Relaxed point defects in Fe3Al2Si3 (P-1)

Each is one defect in a periodic cell, named by the atoms that it adds and removes. Nearby atoms may have rearranged, and its site needn't be the most stable one. Unless it was free, the lattice is the bulk crystal's, which may come from another functional.

One interstitial Au atom (Al16AuFe24Si24, net moment 1 μB), relaxed in r2SCAN with the lattice free:
65
Lattice="5.9083 4.2995 6.8393 -2.6062 -8.5906 -13.7432 -6.34 -0.4759 -20.5895" pbc="T T T"
Al -5.428 -6.865 -27.189
Si -4.081 -4.846 -26.744
Fe -6.483 -5.041 -25.877
Fe -4.149 -3.743 -24.722
Si -5.252 -5.92 -24.265
Al -5.547 -3.902 -22.609
Au -3.137 -4.196 -22.266
Si -4.042 -6.583 -21.435
Fe -1.793 -2.305 -20.992
Al -4.118 -2.604 -20.368
Fe -5.035 -4.823 -20.216
Al -2.636 -4.862 -20.088
Si -2.807 -0.567 -19.859
Fe -5.114 -0.809 -19.061
Fe -3.93 -6.915 -19.043
Al -1.503 -3.076 -18.685
Si -3.965 -4.777 -18.087
Fe -1.548 -5.645 -17.829
Fe -2.767 0.556 -17.78
Si -3.91 -1.62 -17.377
Si -1.64 -1.209 -16.957
Fe -2.767 -3.404 -16.574
Si -0.479 -4.276 -16.166
Si -1.726 1.99 -16.177
Al -2.684 -5.866 -15.631
Al -3.881 0.346 -15.577
Fe -0.386 -2.107 -15.367
Si -2.734 -2.31 -14.534
Fe 0.68 -4.231 -14.18
Fe -0.557 1.965 -14.196
Al -1.411 -0.303 -14.026
Fe -2.472 -6.717 -13.406
Al -1.607 -4.497 -13.435
Fe -3.635 -0.537 -13.311
Si -0.273 -2.475 -12.991
Fe -2.597 -2.653 -12.15
Al -0.316 1.045 -11.976
Al 0.892 -5.1 -11.935
Si -1.301 -6.73 -11.445
Si -2.526 -0.488 -11.347
Fe -0.234 -1.361 -10.912
Si -1.381 -3.478 -10.524
Si -0.31 2.857 -10.317
Si 0.915 -3.148 -10.149
Fe -0.237 -5.264 -9.769
Fe -1.492 0.868 -9.745
Si 0.784 0.006 -9.222
Al -1.412 -1.569 -8.748
Fe 2.146 -3.992 -8.526
Fe 0.932 2.132 -8.468
Si -0.207 -4.208 -7.662
Fe 2 0.022 -7.296
Al 1.125 -2.196 -7.214
Al -0.328 -0.197 -6.583
Fe -1.183 -2.421 -6.492
Si 1.153 1.688 -6.078
Al 2.207 -0.843 -5.06
Si -0.036 -2.37 -4.523
Si -0.096 0.804 -3.678
Si 2.21 1.158 -3.278
Fe 1.033 -0.936 -2.907
Si 3.387 -1.614 -2.638
Fe 3.476 0.35 -1.638
Si 1.092 0.09 -0.808
Al 2.421 2.12 -0.366
